Relaxed structures from a DFT study of the Σ21 (4-21)[11-2] symmetric tilt grain boundary in diamond-cubic C

They can include metastable forms and reference structures, such as a clean host or a free molecule. Learned potentials proposed many of the starting structures, and made any amorphous part.

One form of the boundary (C104), relaxed in r2SCAN:
104
Lattice="4.3601 0 0 0 6.6602 0 0 0 20.5256" pbc="T T T"
C 2.216 5.975 0.118
C 1.489 3.116 0.338
C 2.946 3.583 0.52
C 2.211 0.756 0.669
C 3.663 1.232 0.866
C 2.944 5.009 1.098
C 0.036 5.491 1.29
C 3.673 2.652 1.499
C 0.768 3.122 1.693
C 0.032 0.267 1.813
C 1.482 0.754 2.022
C 0.756 4.536 2.296
C 2.209 5.01 2.47
C 1.502 2.189 2.646
C 2.947 2.652 2.884
C 2.197 6.448 2.967
C 3.674 0.262 3.128
C 2.936 4.081 3.522
C 4.353 4.544 3.705
C 3.73 1.666 3.777
C 0.8 2.195 4.004
C 4.343 6.002 4.144
C 1.409 6.458 4.278
C 0.762 3.616 4.707
C 1.523 1.162 4.791
C 2.161 4.211 4.934
C 3.045 1.266 5.016
C 2.13 5.709 5.364
C 3.53 6.33 5.401
C 1.411 1.198 6.285
C 2.73 1.962 6.257
C 2.285 3.474 6.289
C 0.728 3.465 6.41
C 1.419 6.395 6.669
C 4.298 5.998 6.788
C 0.595 2.111 7.119
C 4.34 4.497 7.334
C 3.572 1.679 7.411
C 2.919 3.97 7.609
C 3.585 0.216 7.857
C 2.146 6.363 8.026
C 2.881 2.607 8.351
C 1.399 2.133 8.474
C 2.157 4.944 8.574
C 0.7 4.492 8.761
C 1.411 0.681 9.016
C 4.322 0.204 9.214
C 0.681 3.079 9.42
C 3.594 2.603 9.658
C 4.332 5.43 9.761
C 2.879 4.951 9.96
C 3.597 1.167 10.201
C 2.144 0.685 10.381
C 2.871 3.544 10.601
C 1.414 3.077 10.782
C 2.149 5.904 10.932
C 0.698 5.428 11.129
C 1.416 1.651 11.361
C 4.325 1.169 11.553
C 0.687 4.008 11.762
C 3.593 3.539 11.956
C 4.328 6.393 12.075
C 2.878 5.907 12.285
C 3.605 2.124 12.558
C 2.151 1.65 12.733
C 2.858 4.471 12.909
C 1.413 4.008 13.147
C 2.163 0.212 13.23
C 0.686 6.398 13.391
C 1.425 2.579 13.785
C 0.007 2.116 13.968
C 0.631 4.994 14.039
C 3.56 4.466 14.267
C 0.017 0.659 14.407
C 2.951 0.202 14.54
C 3.598 3.044 14.969
C 2.837 5.498 15.053
C 2.199 2.449 15.196
C 1.316 5.395 15.278
C 2.23 0.951 15.627
C 0.83 0.33 15.664
C 1.631 4.698 16.52
C 2.949 5.463 16.548
C 2.075 3.186 16.552
C 3.632 3.195 16.673
C 2.941 0.265 16.932
C 0.062 0.662 17.051
C 3.765 4.549 17.382
C 0.021 2.163 17.597
C 0.788 4.982 17.674
C 1.441 2.691 17.872
C 0.775 6.444 18.119
C 2.214 0.297 18.289
C 1.479 4.053 18.613
C 2.961 4.527 18.737
C 2.203 1.716 18.837
C 3.66 2.168 19.024
C 2.949 5.979 19.279
C 0.038 6.457 19.477
C 3.68 3.582 19.683
C 0.767 4.057 19.921
C 0.029 1.231 20.024
C 1.481 1.71 20.223
C 0.763 5.493 20.463

One form of the boundary (C104), relaxed in r2SCAN:
104
Lattice="4.3601 0 0 0 6.6602 0 0 0 20.5318" pbc="T T T"
C 1.429 5.535 0.13
C 2.845 5.987 0.372
C 2.122 3.173 0.473
C 3.609 3.598 0.594
C 2.873 0.767 0.996
C 4.302 1.216 1.163
C 3.638 4.996 1.208
C 0.696 5.59 1.447
C 4.299 2.628 1.594
C 1.327 3.192 1.795
C 0.723 0.31 2.176
C 2.135 0.906 2.39
C 0.871 4.514 2.445
C 3.652 4.488 2.649
C 2.118 2.429 2.85
C 3.555 2.941 2.881
C 2.358 0.137 3.72
C 2.853 5.225 3.666
C 1.504 4.546 3.751
C 0.8 0.12 3.909
C 1.472 3.066 4.148
C 4.356 2.628 4.276
C 0.703 5.434 4.642
C 0.058 1.147 4.828
C 3.645 4.984 4.897
C 2.991 0.62 5.07
C 3.649 3.522 5.34
C 2.209 3.021 5.507
C 2.955 5.921 5.824
C 2.225 1.597 6.049
C 1.48 5.453 5.974
C 0.772 1.144 6.251
C 1.481 3.995 6.504
C 0.031 3.516 6.697
C 0.758 6.395 6.916
C 3.668 5.921 7.137
C 0.043 2.083 7.246
C 2.95 1.605 7.44
C 3.666 4.483 7.679
C 2.215 3.997 7.867
C 2.945 0.201 8.083
C 1.49 6.392 8.277
C 2.22 2.557 8.416
C 0.768 2.084 8.612
C 1.488 4.958 8.852
C 0.031 4.486 9.03
C 0.763 0.667 9.252
C 3.667 0.195 9.437
C 0.036 3.054 9.55
C 2.95 2.553 9.771
C 3.668 5.443 10.034
C 2.222 4.951 10.23
C 2.931 1.125 10.396
C 1.515 0.673 10.638
C 2.238 3.487 10.739
C 0.751 3.063 10.86
C 1.487 5.893 11.262
C 0.058 5.444 11.429
C 0.722 1.664 11.474
C 3.664 1.071 11.713
C 0.061 4.032 11.86
C 3.034 3.468 12.061
C 3.637 6.35 12.442
C 3.49 2.146 12.71
C 2.226 5.754 12.655
C 0.708 2.172 12.915
C 0.805 3.719 13.147
C 2.242 4.231 13.115
C 1.508 1.435 13.932
C 2.856 2.114 14.017
C 2.002 6.523 13.986
C 3.56 6.54 14.175
C 2.888 3.594 14.414
C 0.004 4.032 14.542
C 3.657 1.226 14.908
C 4.303 5.513 15.094
C 0.715 1.676 15.163
C 1.369 6.04 15.336
C 0.711 3.138 15.605
C 2.152 3.639 15.773
C 1.405 0.739 16.09
C 2.881 1.207 16.24
C 2.135 5.063 16.315
C 3.588 5.516 16.517
C 2.879 2.665 16.77
C 4.33 3.144 16.963
C 3.602 0.266 17.182
C 0.692 0.739 17.403
C 4.317 4.577 17.512
C 1.41 5.056 17.706
C 0.694 2.177 17.945
C 2.146 2.663 18.132
C 1.415 6.459 18.349
C 2.87 0.269 18.543
C 2.14 4.103 18.682
C 3.592 4.576 18.878
C 2.872 1.702 19.118
C 4.329 2.174 19.296
C 3.597 5.994 19.518
C 0.693 6.465 19.703
C 4.324 3.606 19.816
C 1.41 4.107 20.037
C 0.692 1.217 20.299
C 2.138 1.709 20.496

One form of the boundary (C104), relaxed in r2SCAN:
104
Lattice="4.3601 0 0 0 6.6602 0 0 0 20.4883" pbc="T T T"
C 1.455 3.557 0.153
C 2.903 4.041 0.383
C 2.173 1.214 0.493
C 3.626 1.695 0.686
C 2.906 5.473 0.928
C 0 5.953 1.108
C 3.627 3.098 1.327
C 0.722 3.565 1.517
C 4.356 0.738 1.659
C 1.446 1.214 1.857
C 0.728 4.996 2.095
C 2.184 5.471 2.276
C 1.448 2.631 2.494
C 2.905 3.103 2.68
C 2.178 0.241 2.795
C 3.623 0.741 3.017
C 2.91 4.514 3.278
C 4.357 5.004 3.474
C 3.636 2.176 3.641
C 0.693 2.624 3.88
C 4.336 6.465 3.985
C 1.461 0.232 4.103
C 0.73 4.061 4.505
C 1.483 1.632 4.714
C 2.178 4.514 4.67
C 2.897 2.227 4.956
C 2.152 5.921 5.106
C 3.54 6.479 5.309
C 2.956 3.621 5.728
C 3.074 1.15 5.935
C 0.03 4.164 5.939
C 1.496 1.098 6.151
C 4.325 5.724 6.385
C 1.393 6.248 6.394
C 0.709 1.852 7.149
C 0.79 3.382 7.067
C 3.686 1.265 7.23
C 2.354 3.498 7.199
C 3.644 6.421 7.664
C 2.157 5.997 7.795
C 2.844 2.174 8.082
C 2.164 4.555 8.347
C 1.453 1.649 8.404
C 0.769 3.975 8.598
C 1.448 0.22 8.851
C 0 6.382 9.009
C 0.75 2.619 9.313
C 3.626 2.186 9.433
C 4.351 4.953 9.543
C 2.916 4.51 9.735
C 3.626 0.707 9.985
C 2.182 0.218 10.196
C 2.905 3.103 10.397
C 1.457 2.62 10.627
C 2.187 5.446 10.738
C 0.734 4.965 10.931
C 1.455 1.187 11.172
C 0 0.708 11.352
C 0.733 3.563 11.571
C 3.638 3.095 11.761
C 0.004 5.922 11.904
C 2.914 5.446 12.101
C 3.632 1.664 12.339
C 2.176 1.19 12.52
C 2.912 4.03 12.739
C 1.456 3.557 12.924
C 2.182 6.419 13.039
C 0.737 5.919 13.262
C 1.451 2.146 13.522
C 0.003 1.656 13.718
C 0.724 4.485 13.885
C 3.667 4.036 14.124
C 0.024 0.195 14.229
C 2.899 6.429 14.347
C 3.63 2.599 14.75
C 2.182 2.146 14.914
C 2.878 5.028 14.958
C 1.463 4.433 15.2
C 2.208 0.739 15.351
C 0.82 0.181 15.554
C 1.404 3.039 15.972
C 4.33 2.497 16.183
C 1.286 5.51 16.179
C 2.864 5.562 16.395
C 2.968 0.412 16.638
C 0.035 0.936 16.629
C 3.57 3.279 17.311
C 2.006 3.162 17.443
C 3.651 4.808 17.394
C 0.675 5.395 17.474
C 0.716 0.239 17.908
C 2.203 0.663 18.039
C 1.516 4.487 18.326
C 2.196 2.105 18.591
C 2.907 5.011 18.649
C 3.591 2.685 18.842
C 2.912 6.44 19.095
C 0 0.278 19.253
C 3.61 4.041 19.557
C 0.735 4.474 19.677
C 0.01 1.707 19.787
C 1.444 2.15 19.979
C 0.734 5.953 20.229
C 2.178 6.442 20.44

One form of the boundary (C104), relaxed in r2SCAN:
104
Lattice="4.3601 0 0 0 6.6602 0 0 0 20.3936" pbc="T T T"
C 4.291 0.99 0.055
C 1.38 1.47 0.273
C 0.664 5.246 0.477
C 2.112 5.728 0.696
C 1.38 2.891 0.865
C 2.836 3.356 1.063
C 2.111 0.514 1.247
C 3.567 0.986 1.412
C 2.841 4.77 1.68
C 4.3 5.247 1.833
C 3.564 2.408 2.017
C 0.655 2.904 2.216
C 4.301 0.014 2.354
C 1.378 0.521 2.606
C 0.658 4.312 2.845
C 2.084 4.768 3.084
C 1.383 1.998 3.182
C 2.823 2.393 3.377
C 2.106 6.235 3.594
C 3.592 0.01 3.662
C 2.861 3.763 4.045
C 3.608 1.397 4.201
C 4.263 4.356 4.21
C 0.59 2.06 4.471
C 4.283 5.756 4.701
C 1.338 6.295 4.94
C 0.166 3.426 5.384
C 0.875 1.058 5.47
C 3.684 0.98 5.659
C 3.007 3.331 5.727
C 3.583 6.207 6.004
C 2.169 5.745 6.193
C 2.948 1.923 6.474
C 1.558 1.366 6.712
C 2.256 4.276 6.681
C 0.84 3.72 6.837
C 1.521 6.617 7.267
C 0.042 6.142 7.361
C 0.804 2.352 7.575
C 3.7 1.916 7.796
C 0.065 4.705 7.87
C 2.976 4.257 8.097
C 3.689 0.449 8.351
C 2.245 6.619 8.583
C 2.975 2.847 8.738
C 1.524 2.363 8.935
C 2.256 5.191 9.109
C 0.8 4.71 9.27
C 1.518 0.93 9.532
C 0.064 0.451 9.703
C 0.796 3.302 9.894
C 3.699 2.838 10.088
C 0.069 5.67 10.252
C 2.98 5.19 10.47
C 3.696 1.414 10.673
C 2.248 0.932 10.893
C 2.98 3.769 11.062
C 1.525 3.304 11.26
C 2.249 6.146 11.444
C 0.793 5.674 11.609
C 1.52 1.89 11.877
C 0.06 1.413 12.03
C 0.796 4.253 12.214
C 3.705 3.756 12.413
C 0.059 6.647 12.551
C 2.982 6.14 12.803
C 3.702 2.348 13.042
C 2.276 1.892 13.281
C 2.978 4.663 13.379
C 1.538 4.267 13.574
C 2.254 0.425 13.791
C 0.768 6.65 13.859
C 1.499 2.897 14.242
C 0.097 2.304 14.406
C 0.752 5.263 14.398
C 3.771 4.601 14.668
C 0.077 0.904 14.898
C 3.022 0.365 15.136
C 4.194 3.234 15.581
C 3.485 5.602 15.667
C 1.353 3.329 15.924
C 0.676 5.68 15.855
C 0.777 0.453 16.201
C 2.191 0.916 16.389
C 1.412 4.737 16.67
C 2.104 2.384 16.878
C 2.802 5.294 16.909
C 3.52 2.941 17.033
C 2.84 0.044 17.464
C 4.319 0.518 17.558
C 3.556 4.308 17.772
C 0.66 4.744 17.993
C 4.295 1.955 18.067
C 1.384 2.403 18.294
C 0.671 6.211 18.548
C 2.115 0.041 18.779
C 1.386 3.813 18.935
C 2.836 4.297 19.132
C 2.104 1.469 19.306
C 3.56 1.95 19.467
C 2.842 5.731 19.728
C 4.296 6.209 19.9
C 3.565 3.358 20.09
C 0.661 3.822 20.285

The cleaved cell (C104), relaxed in r2SCAN:
104
Lattice="4.3601 0 0 0 6.6602 0 0 0 33.5256" pbc="T T F"
C 2.54 2.032 6.954
C 1.425 1.24 7.061
C 2.153 3.486 7.175
C 0.804 3.518 7.408
C 1.34 6.531 7.521
C 0.073 5.952 7.746
C 0.512 2.133 7.753
C 3.526 1.662 8.018
C 0.017 4.512 8.198
C 2.922 4.006 8.387
C 3.567 0.22 8.553
C 2.175 6.365 8.773
C 2.862 2.59 9.064
C 1.401 2.118 9.25
C 2.169 4.953 9.353
C 0.716 4.491 9.593
C 1.416 0.688 9.786
C 4.329 0.218 9.971
C 0.685 3.069 10.191
C 3.595 2.589 10.396
C 4.339 5.441 10.546
C 2.888 4.959 10.734
C 3.601 1.167 10.957
C 2.152 0.684 11.15
C 2.873 3.54 11.351
C 1.419 3.069 11.553
C 2.155 5.907 11.705
C 0.703 5.437 11.907
C 1.424 1.651 12.132
C 4.331 1.171 12.318
C 0.692 4.009 12.528
C 3.598 3.535 12.714
C 4.333 6.397 12.848
C 2.884 5.909 13.056
C 3.61 2.124 13.323
C 2.157 1.649 13.503
C 2.863 4.47 13.672
C 1.418 4.009 13.914
C 2.17 0.213 14.001
C 0.691 6.401 14.162
C 1.43 2.58 14.553
C 0.013 2.117 14.735
C 0.636 4.994 14.807
C 3.565 4.465 15.032
C 0.023 0.66 15.177
C 2.957 0.203 15.31
C 3.604 3.045 15.736
C 2.842 5.498 15.82
C 2.205 2.449 15.965
C 1.321 5.394 16.046
C 0.836 0.332 16.433
C 2.236 0.951 16.395
C 2.081 3.186 17.321
C 1.637 4.698 17.288
C 2.956 5.463 17.315
C 3.638 3.195 17.442
C 2.947 0.266 17.699
C 0.068 0.663 17.819
C 3.771 4.549 18.15
C 0.027 2.163 18.367
C 0.794 4.982 18.442
C 1.447 2.691 18.642
C 0.781 6.445 18.885
C 2.22 0.298 19.055
C 1.485 4.054 19.383
C 2.967 4.528 19.506
C 2.21 1.716 19.607
C 3.666 2.168 19.795
C 2.955 5.981 20.043
C 0.045 6.458 20.241
C 3.685 3.582 20.454
C 0.772 4.059 20.692
C 0.035 1.228 20.795
C 1.487 1.709 20.995
C 0.768 5.5 21.227
C 2.222 5.979 21.404
C 1.496 3.115 21.634
C 2.952 3.582 21.818
C 2.217 0.752 21.966
C 3.668 1.228 22.165
C 2.951 5.018 22.382
C 0.039 5.501 22.579
C 3.683 2.639 22.793
C 0.774 3.119 22.99
C 0.032 0.271 23.125
C 1.483 0.749 23.332
C 0.764 4.556 23.565
C 2.213 5.024 23.746
C 1.511 2.169 23.938
C 2.964 2.632 24.175
C 2.199 6.457 24.274
C 3.659 0.271 24.46
C 2.971 4.042 24.759
C 0.004 4.558 24.98
C 3.718 1.685 25.14
C 0.813 2.19 25.331
C 4.322 6.001 25.509
C 0.869 3.63 25.786
C 1.308 6.472 25.774
C 2.136 4.208 26.01
C 1.6 1.196 26.119
C 2.95 1.165 26.351
C 2.221 5.579 26.466
C 3.337 6.372 26.572
